Computed properties of Ti8NbWN10 (Cmmm)

Ti8NbWN10 was built from Ti4CrN5 (I4/mmm; itself a constructed crystal) by replacing Cr by Nb, then replacing 50% of the Nb by W in an ordered pattern.

We optimised the atoms and lattice with plane-wave r2SCAN in VASP, keeping the symmetry. For comparison we relaxed it with PBEsol (GPAW) and the machine-learned potential PET-OMAD-S.

Computing times, on virtual CPUs of a shared Intel Xeon server
Method | k-points | One run
r2SCAN (VASP) | 8×7×7 | not given
r2SCAN (GPAW) | 8×7×7 | 94 min on 8 CPUs
PBEsol (GPAW) | 8×7×7 | 26 min on 8 CPUs
mBEEF (VASP) | 8×7×7 | not given
PET-OMAD-S | n/a | under 1 s on 1 CPU
One run is the wall time to compute the 20-atom cell from scratch, at fixed geometry with those k-points, plus any analysis of its bands, orbitals and charges, which differs between methods.

A machine-learned potential finds that this structure, once disturbed, distorts and gains at least 12 meV per atom. The density of states is a broadened average over interpolated bands, and can be 20% or more from the value at the Fermi level itself.

Method | Formation energy (eV/atom) | Volume per atom (Å³) | Bulk modulus (GPa) | Density of states within 0.4 eV of E_F (states/eV per atom)
r2SCAN | −1.684 | 9.73 | n/a | 0.44
PBEsol | −1.653 | 9.52 | n/a | 0.44
PET-OMAD-S | −1.685 | 9.49 | 290 | n/a

It has no band gap in r2SCAN, and the states at the Fermi level are mainly Ti d. The tight-binding model GFN1-xTB has no result, as it failed a test of convergence.

At 0 K, PET-OMAD-S finds it unstable, with imaginary vibration at the zone centre (down to 244i cm⁻¹).

{"space_group": "Cmmm (No. 65)", "abc_angstrom": [4.276, 21.317, 4.269], "angles": [90, 90, 90], "sites": [["N", "2b", 0, 0.5, 0], ["N", "2d", 0, 0, 0.5], ["N", "4i", 0, 0.1017, 0], ["N", "4j", 0, 0.3977, 0.5], ["N", "4i", 0, 0.2997, 0], ["N", "4j", 0, 0.2001, 0.5], ["Ti", "4i", 0, 0.2012, 0], ["Ti", "4j", 0, 0.2994, 0.5], ["Ti", "4i", 0, 0.3983, 0], ["Ti", "4j", 0, 0.101, 0.5], ["W", "2a", 0, 0, 0], ["Nb", "2c", 0, 0.5, 0.5]]}